Relaxed structures: Pm-3m PrHg(100) on C2/c Cu6Sn5(001)

8 cells of PrHg(100) on 3 of Cu6Sn5(001), with [01-1] along [100]; the film is strained by +1.1% and +0.3% in the plane and −1.4% along its normal. The learned potential PET-MAD placed the film on the substrate, for up to three pairs of terminations. DFT then relaxed up to 6 Å on each side of the interface, with the rest of the substrate held and the rest of the film rigid, and the same atoms of each slab alone.

The interface (54 Cu, 32 Hg, 32 Pr and 45 Sn atoms), relaxed in r2SCAN+rVV10:
163
Lattice="9.1285 6.0363 0 -10.5517 6.0363 0 0 0 43.2" pbc="T T F"
Sn -4.973 3.799 7.265
Sn 1.587 3.799 7.265
Sn -2.404 9.835 7.265
Sn -1.757 4.57 7.634
Sn 4.803 4.57 7.634
Sn 0.812 10.607 7.634
Cu 1.847 1.244 7.723
Cu -2.145 7.28 7.723
Cu 4.415 7.28 7.723
Cu -4.096 5.966 8.523
Cu 2.464 5.966 8.523
Cu 9.024 5.966 8.523
Sn -2.298 1.528 8.644
Sn -6.29 7.565 8.644
Sn 0.27 7.565 8.644
Cu -6.163 4.874 9.455
Cu 0.397 4.874 9.455
Cu 6.957 4.874 9.455
Sn 0.672 2.216 9.867
Cu -8.369 6.075 9.909
Cu -1.809 6.075 9.909
Cu 4.751 6.075 9.909
Sn -3.319 8.252 9.867
Sn 3.241 8.252 9.867
Cu -1.57 3.558 10.31
Cu 4.99 3.558 10.31
Cu 0.998 9.594 10.31
Sn -3.92 4.69 10.881
Sn 2.64 4.69 10.881
Sn -1.352 10.727 10.881
Cu -3.434 2.066 11.188
Cu 3.126 2.066 11.188
Cu -0.865 8.103 11.188
Sn -6.945 5.513 12.002
Sn -0.385 5.513 12.002
Sn 6.175 5.513 12.002
Cu 1.225 0.81 12.252
Cu -2.767 6.846 12.252
Cu 3.793 6.846 12.252
Sn -1.146 2.176 12.54
Sn -5.138 8.213 12.54
Sn 1.422 8.213 12.54
Cu -4.651 5.568 13.309
Cu 1.909 5.568 13.309
Cu -2.083 11.604 13.309
Sn -4.178 2.922 13.636
Sn 2.382 2.922 13.636
Sn -1.61 8.958 13.636
Cu -6.555 4.127 14.226
Cu 0.005 4.127 14.226
Cu -3.986 10.164 14.226
Cu 0.27 1.588 14.681
Sn -8.841 5.446 14.681
Sn -2.281 5.446 14.681
Sn 4.279 5.446 14.681
Cu -3.721 7.624 14.681
Cu 2.839 7.624 14.681
Cu -1.963 2.826 15.136
Cu -5.954 8.862 15.136
Cu 0.606 8.862 15.136
Sn -5.774 6.204 15.731
Sn 0.769 6.219 15.673
Sn 7.381 6.194 15.781
Cu 2.52 1.666 16.047
Cu -1.458 7.709 16.047
Cu 5.13 7.673 16.041
Sn 2.95 9.181 16.746
Sn 0.247 3.1 16.834
Sn -3.725 9.183 16.817
Cu -3.406 6.449 17.011
Cu 3.167 6.428 17.053
Cu 0.632 0.438 17.178
Sn -0.48 9.76 17.415
Sn 3.549 3.723 17.473
Sn -3.035 3.772 17.453
Cu 1.26 5.193 18.012
Cu -5.236 5.215 18.21
Cu -2.663 11.228 18.238
Sn -1.11 6.613 18.418
Sn 5.479 6.602 18.423
Sn -7.463 6.731 18.43
Cu 1.754 10.021 18.848
Cu -0.856 4.033 19.103
Cu 5.861 3.972 19.161
Sn 1.846 7.413 19.394
Sn -4.18 7.35 19.497
Cu -5.162 3.081 19.559
Cu -0.238 11.336 19.554
Sn -0.506 1.315 19.754
Cu 3.65 5.188 19.756
Cu -2.752 2.565 19.856
Cu -3.154 4.975 19.951
Cu -6.515 8.679 20.088
Sn -2.215 9.757 20.442
Sn 1.346 4.294 20.456
Cu 1.898 1.587 20.683
Cu 0.614 9.419 20.985
Pr -6.355 5.507 21.287
Pr 6.055 5.986 21.523
Pr -0.908 6.917 21.61
Sn -4.204 3.1 22
Cu -3.432 5.522 22.33
Pr -0.987 3.354 22.375
Pr 2.636 7.026 22.441
Pr -4.143 8.431 22.565
Pr -0.77 11.694 22.579
Pr 2.942 3.238 22.847
Hg 1.25 9.48 23.72
Hg 6.058 7.768 24.349
Hg 5.172 4.757 24.439
Hg -6.565 6.798 24.361
Hg 0.974 5.198 24.518
Hg -2.246 6.212 24.509
Hg -1.893 9.543 24.558
Hg 0.526 1.77 24.796
Pr -4.866 4.292 25.055
Pr -0.063 7.672 26.183
Pr -8.457 5.284 26.317
Pr 7.445 5.932 26.299
Pr 3.524 6.874 26.254
Pr -4.174 8.095 26.27
Pr 2.754 3.163 26.399
Pr -1.256 3.827 26.37
Hg 0.461 1.52 28.166
Hg -3.317 2.275 28.166
Hg 5.026 4.539 28.166
Hg 1.247 5.293 28.166
Hg -2.532 6.048 28.166
Hg -6.311 6.802 28.166
Hg 2.032 9.066 28.166
Hg -1.747 9.82 28.166
Pr 2.744 3.03 30.052
Pr -1.035 3.784 30.052
Pr -4.814 4.539 30.052
Pr -8.593 5.293 30.052
Pr 7.308 6.048 30.052
Pr 3.529 6.802 30.052
Pr -0.25 7.557 30.052
Pr -4.029 8.311 30.052
Hg 0.47 1.523 32.035
Hg -3.309 2.278 32.035
Hg 5.034 4.541 32.035
Hg 1.255 5.296 32.035
Hg -2.524 6.051 32.035
Hg -6.303 6.805 32.035
Hg 2.04 9.069 32.035
Hg -1.738 9.823 32.035
Pr 2.747 3.021 33.993
Pr -1.032 3.776 33.993
Pr -4.811 4.53 33.993
Pr -8.59 5.285 33.993
Pr 7.311 6.039 33.993
Pr 3.533 6.794 33.993
Pr -0.246 7.548 33.993
Pr -4.025 8.303 33.993
Hg 0.466 1.509 35.778
Hg -3.313 2.264 35.778
Hg 5.03 4.528 35.778
Hg 1.251 5.282 35.778
Hg -2.528 6.037 35.778
Hg -6.307 6.791 35.778
Hg 2.037 9.055 35.778
Hg -1.742 9.809 35.778

The strained slab of Pm-3m PrHg(100) alone (32 Hg and 32 Pr atoms), relaxed in r2SCAN+rVV10:
64
Lattice="9.1285 6.0363 0 -10.5517 6.0363 0 0 0 26.88" pbc="T T F"
Pr 2.714 3.06 7.045
Pr -1.065 3.814 7.045
Pr -4.844 4.569 7.045
Pr -8.623 5.323 7.045
Pr 7.278 6.078 7.045
Pr 3.499 6.832 7.045
Pr -0.28 7.587 7.045
Pr -4.059 8.341 7.045
Hg 0.432 1.551 8.69
Hg -3.347 2.306 8.69
Hg 4.996 4.569 8.69
Hg 1.217 5.324 8.69
Hg -2.562 6.079 8.69
Hg -6.341 6.833 8.69
Hg 2.002 9.097 8.69
Hg -1.776 9.851 8.69
Pr 2.712 3.061 10.67
Pr -1.067 3.816 10.67
Pr -4.846 4.571 10.67
Pr -8.625 5.325 10.67
Pr 7.277 6.08 10.67
Pr 3.498 6.834 10.67
Pr -0.282 7.589 10.67
Pr -4.06 8.343 10.67
Hg 0.43 1.554 12.515
Hg -3.349 2.308 12.515
Hg 4.994 4.572 12.515
Hg 1.215 5.326 12.515
Hg -2.564 6.081 12.515
Hg -6.343 6.835 12.515
Hg 2 9.099 12.515
Hg -1.779 9.854 12.515
Pr 2.712 3.063 14.402
Pr -1.067 3.817 14.402
Pr -4.846 4.572 14.402
Pr -8.625 5.326 14.402
Pr 7.276 6.081 14.402
Pr 3.497 6.835 14.402
Pr -0.282 7.59 14.402
Pr -4.061 8.345 14.402
Hg 0.438 1.556 16.385
Hg -3.341 2.311 16.385
Hg 5.003 4.574 16.385
Hg 1.224 5.329 16.385
Hg -2.555 6.084 16.385
Hg -6.334 6.838 16.385
Hg 2.009 9.102 16.385
Hg -1.77 9.856 16.385
Pr 2.716 3.054 18.342
Pr -1.063 3.809 18.342
Pr -4.842 4.563 18.342
Pr -8.621 5.318 18.342
Pr 7.28 6.072 18.342
Pr 3.501 6.827 18.342
Pr -0.278 7.582 18.342
Pr -4.057 8.336 18.342
Hg 0.434 1.543 20.127
Hg -3.345 2.297 20.127
Hg 4.999 4.561 20.127
Hg 1.22 5.315 20.127
Hg -2.559 6.07 20.127
Hg -6.338 6.824 20.127
Hg 2.005 9.088 20.127
Hg -1.774 9.843 20.127

The interface (54 Cu, 32 Hg, 32 Pr and 45 Sn atoms), relaxed in r2SCAN+rVV10:
163
Lattice="9.1285 6.0363 0 -10.5517 6.0363 0 0 0 43.2" pbc="T T F"
Sn -2.163 1.266 7.168
Sn -6.155 7.302 7.168
Sn 0.405 7.302 7.168
Cu -6.232 4.803 7.794
Cu 0.328 4.803 7.794
Cu 6.888 4.803 7.794
Sn 0.758 2.23 8.014
Sn -3.234 8.266 8.014
Sn 3.326 8.266 8.014
Cu -8.357 6.105 8.119
Cu -1.796 6.104 8.119
Cu 4.763 6.104 8.119
Cu -1.623 3.542 8.479
Cu 4.937 3.542 8.479
Cu 0.946 9.578 8.479
Sn -3.926 4.811 8.898
Sn 2.634 4.811 8.898
Sn -1.358 10.848 8.898
Cu -3.457 2.123 9.443
Cu 3.103 2.123 9.443
Cu -0.889 8.159 9.443
Sn -6.994 5.542 10.251
Sn -0.434 5.542 10.251
Sn 6.126 5.542 10.251
Cu 1.204 0.843 10.472
Cu -2.787 6.88 10.472
Cu 3.773 6.88 10.472
Sn -1.115 2.159 10.684
Sn -5.107 8.196 10.684
Sn 1.453 8.196 10.684
Cu -4.653 5.558 11.47
Cu 1.907 5.558 11.47
Cu -2.085 11.595 11.47
Sn -4.183 2.969 11.82
Sn 2.377 2.969 11.82
Sn -1.614 9.005 11.82
Cu -6.555 4.127 12.41
Cu 0.005 4.127 12.41
Cu -3.986 10.164 12.41
Cu 0.27 1.588 12.865
Sn -8.841 5.446 12.865
Sn -2.281 5.446 12.865
Sn 4.279 5.446 12.865
Cu -3.721 7.624 12.865
Cu 2.839 7.624 12.865
Cu -1.963 2.826 13.32
Cu -5.954 8.862 13.32
Cu 0.606 8.862 13.32
Sn -5.775 6.204 13.91
Sn 0.785 6.204 13.91
Sn 7.345 6.204 13.91
Cu -8.025 7.674 14.237
Cu -1.465 7.674 14.237
Cu 5.095 7.674 14.237
Sn 0.283 3.122 15.006
Sn -3.708 9.158 15.006
Sn 2.852 9.158 15.006
Cu 0.612 0.405 15.293
Cu -3.379 6.441 15.293
Cu 3.181 6.441 15.293
Sn 3.479 3.736 15.55
Sn -3.02 3.693 15.591
Sn -0.495 9.767 15.585
Cu 7.816 5.217 16.335
Cu -5.274 5.168 16.389
Cu 1.258 5.214 16.357
Sn -7.54 6.656 16.654
Sn -0.964 6.721 16.674
Sn 5.595 6.762 16.732
Cu 5.698 4.068 17.187
Cu -0.776 4.054 17.276
Cu 1.764 10.036 17.293
Cu -3.002 5.288 17.602
Sn -4.532 7.483 17.614
Sn -0.458 1.391 17.657
Cu 3.526 5.303 17.653
Sn 2.064 7.43 17.742
Cu -0.436 11.285 17.732
Cu 3.74 2.723 18.104
Cu -0.259 8.793 18.184
Cu -2.698 2.731 18.316
Sn -5.178 3.777 18.827
Sn -2.735 10.111 18.766
Sn 1.459 3.969 18.862
Cu -2.236 7.526 19.09
Cu -8.518 7.257 19.187
Cu 4.559 7.28 19.216
Cu -4.079 6.005 19.74
Sn 4.881 4.619 19.786
Sn -1.634 4.934 19.805
Sn 0.998 10.521 19.93
Cu 2.474 6.127 20.09
Cu -1.248 11.786 20.144
Sn 0.047 7.288 20.379
Sn -5.99 7.643 20.473
Sn -0.306 2.125 20.593
Cu 6.824 6.155 20.687
Cu -5.769 4.928 21.181
Pr -3.408 2.959 21.54
Cu 4.3 6.526 21.646
Pr -1.858 9.511 21.859
Pr 0.695 4.644 22.206
Pr -8.1 6.463 22.424
Pr 2.084 8.486 22.424
Pr -3.344 6.343 22.509
Pr 4.703 3.956 22.869
Pr -0.905 0.811 23.233
Hg -5.506 4.605 24.028
Hg -1.83 3.718 24.234
Hg -0.694 7.226 24.216
Hg 2.84 6.107 24.359
Hg 1.997 2.704 24.53
Hg -0.257 10.567 24.493
Hg -5.017 7.707 24.776
Hg 6.367 5.404 25.057
Pr 4.985 8.048 25.853
Pr 0.37 4.936 26.209
Pr -2.514 9.13 26.201
Pr -7.214 6.169 26.31
Pr 1.379 8.533 26.311
Pr -0.273 1.122 26.431
Pr -3.367 5.491 26.407
Pr 4.063 4.006 26.571
Hg 1.901 2.509 28.231
Hg -1.878 3.264 28.231
Hg -5.657 4.018 28.231
Hg 6.465 5.527 28.231
Hg 2.686 6.282 28.231
Hg -1.093 7.036 28.231
Hg -4.872 7.791 28.231
Hg -0.308 10.809 28.231
Pr -0.381 1 30.118
Pr 4.183 4.018 30.118
Pr 0.404 4.773 30.118
Pr -3.375 5.527 30.118
Pr -7.154 6.282 30.118
Pr 4.968 7.791 30.118
Pr 1.189 8.545 30.118
Pr -2.59 9.3 30.118
Hg 1.909 2.512 32.1
Hg -1.87 3.266 32.1
Hg -5.649 4.021 32.1
Hg 6.474 5.53 32.1
Hg 2.695 6.284 32.1
Hg -1.084 7.039 32.1
Hg -4.863 7.793 32.1
Hg -0.299 10.812 32.1
Pr -0.377 0.991 34.058
Pr 4.187 4.01 34.058
Pr 0.408 4.764 34.058
Pr -3.371 5.519 34.058
Pr -7.15 6.273 34.058
Pr 4.972 7.782 34.058
Pr 1.193 8.537 34.058
Pr -2.586 9.291 34.058
Hg 1.906 2.498 35.843
Hg -1.873 3.252 35.843
Hg -5.652 4.007 35.843
Hg 6.47 5.516 35.843
Hg 2.691 6.271 35.843
Hg -1.088 7.025 35.843
Hg -4.867 7.78 35.843
Hg -0.303 10.798 35.843

The interface (54 Cu, 32 Hg, 32 Pr and 45 Sn atoms), relaxed in r2SCAN+rVV10:
163
Lattice="9.1285 6.0363 0 -10.5517 6.0363 0 0 0 43.2" pbc="T T F"
Sn -2.39 1.441 7.244
Sn -6.382 7.477 7.244
Sn 0.178 7.477 7.244
Cu -0.145 0.147 7.303
Cu -4.137 6.183 7.303
Cu 2.423 6.183 7.303
Cu -6.157 4.924 8.009
Cu 0.403 4.924 8.009
Cu 6.963 4.924 8.009
Sn 0.806 2.334 8.268
Cu -8.387 6.09 8.331
Cu -1.827 6.09 8.331
Cu 4.733 6.09 8.331
Sn -3.185 8.371 8.268
Sn 3.375 8.371 8.268
Cu -1.545 3.541 8.717
Cu 5.015 3.541 8.717
Cu 1.023 9.578 8.717
Sn -3.863 4.676 9.348
Sn 2.697 4.676 9.348
Sn -1.294 10.713 9.348
Cu -3.417 2.069 9.704
Cu -7.409 8.105 9.704
Cu -0.849 8.105 9.704
Sn -6.997 5.519 10.475
Sn -0.437 5.519 10.475
Sn 6.123 5.519 10.475
Cu 1.203 0.836 10.723
Cu -2.789 6.873 10.723
Cu 3.772 6.873 10.723
Sn -1.097 2.166 10.956
Sn -5.088 8.202 10.956
Sn 1.472 8.202 10.956
Cu -4.663 5.558 11.764
Cu 1.897 5.558 11.764
Cu -2.095 11.594 11.764
Sn -4.178 2.922 12.092
Sn 2.382 2.922 12.092
Sn -1.61 8.958 12.092
Cu -6.555 4.127 12.682
Cu 0.005 4.127 12.682
Cu -3.986 10.164 12.682
Cu 0.27 1.588 13.137
Sn -8.841 5.446 13.137
Sn -2.281 5.446 13.137
Sn 4.279 5.446 13.137
Cu -3.721 7.624 13.137
Cu 2.839 7.624 13.137
Cu -1.963 2.826 13.593
Cu -5.954 8.862 13.593
Cu 0.606 8.862 13.593
Sn -5.775 6.204 14.183
Sn 0.785 6.204 14.183
Sn 7.345 6.204 14.183
Cu -8.025 7.674 14.51
Cu -1.465 7.674 14.51
Cu 5.095 7.674 14.51
Sn 0.283 3.122 15.278
Sn -3.708 9.158 15.278
Sn 2.852 9.158 15.278
Cu 3.17 6.441 15.529
Cu 0.581 0.413 15.562
Cu -3.398 6.443 15.55
Sn 3.465 3.765 15.751
Sn -0.519 9.756 15.822
Sn -3.075 3.733 15.857
Cu 1.194 5.221 16.625
Cu 7.779 5.232 16.645
Cu -5.293 5.16 16.675
Sn -7.548 6.596 16.85
Sn -1.032 6.704 16.991
Sn 5.525 6.757 17
Cu -0.857 4.006 17.491
Cu 5.669 4.101 17.507
Cu 1.797 10.06 17.646
Cu 3.4 5.292 17.847
Sn -4.568 7.487 17.906
Sn 1.969 7.486 17.897
Cu -0.454 11.257 17.869
Cu -3.13 5.309 18.004
Sn -0.616 1.396 18.063
Cu 3.663 2.747 18.173
Cu -2.892 2.798 18.466
Cu -0.285 8.816 18.554
Sn -2.764 9.851 19.037
Sn 1.357 3.844 19.148
Cu 1.864 1.259 19.211
Cu 4.312 7.484 19.323
Cu -2.182 7.313 19.416
Sn -5.232 4.04 19.472
Sn -1.517 4.611 19.992
Sn 4.72 4.848 20.029
Cu -1.385 11.854 20.021
Cu 2.459 6.106 20.141
Sn -8.134 4.752 20.223
Cu -4.211 6.302 20.294
Sn 0.103 7.07 20.592
Sn -6.495 7.848 20.559
Sn 7.203 5.738 21.561
Pr -3.139 2.52 21.745
Pr -1.307 9.441 22.13
Pr 2.421 8.281 22.29
Pr 1.043 1.126 22.355
Pr 1.282 4.596 22.407
Pr -5.991 5.705 22.696
Pr -2.33 5.998 22.713
Pr 5.131 3.787 22.929
Hg -1 3.069 24.235
Hg -4.412 3.701 24.417
Hg 7.715 5.433 24.428
Hg 3.577 6.178 24.449
Hg 0.143 7.024 24.443
Hg 0.614 10.724 24.469
Hg 2.901 2.36 24.636
Hg -3.992 7.669 24.679
Pr 5.988 7.541 26.195
Pr -1.592 9.12 26.236
Pr 0.604 0.925 26.324
Pr 1.401 4.662 26.251
Pr -2.307 5.294 26.321
Pr 2.258 8.536 26.3
Pr -6.13 6.147 26.371
Pr 5.21 3.979 26.475
Hg 2.921 2.389 28.202
Hg -0.858 3.143 28.202
Hg -4.637 3.898 28.202
Hg 7.485 5.407 28.202
Hg 3.706 6.162 28.202
Hg -0.073 6.916 28.202
Hg -3.852 7.671 28.202
Hg 0.712 10.689 28.202
Pr 0.639 0.88 30.089
Pr 5.203 3.898 30.089
Pr 1.424 4.652 30.089
Pr -2.355 5.407 30.089
Pr -6.134 6.162 30.089
Pr 5.988 7.671 30.089
Pr 2.209 8.425 30.089
Pr -1.57 9.18 30.089
Hg 2.929 2.392 32.072
Hg -0.85 3.146 32.072
Hg -4.629 3.901 32.072
Hg 7.493 5.41 32.072
Hg 3.714 6.164 32.072
Hg -0.064 6.919 32.072
Hg -3.843 7.673 32.072
Hg 0.721 10.691 32.072
Pr 0.642 0.871 34.029
Pr 5.207 3.889 34.029
Pr 1.428 4.644 34.029
Pr -2.351 5.399 34.029
Pr -6.13 6.153 34.029
Pr 5.992 7.662 34.029
Pr 2.213 8.417 34.029
Pr -1.566 9.171 34.029
Hg 2.925 2.378 35.814
Hg -0.854 3.132 35.814
Hg -4.633 3.887 35.814
Hg 7.49 5.396 35.814
Hg 3.711 6.151 35.814
Hg -0.068 6.905 35.814
Hg -3.847 7.66 35.814
Hg 0.717 10.678 35.814
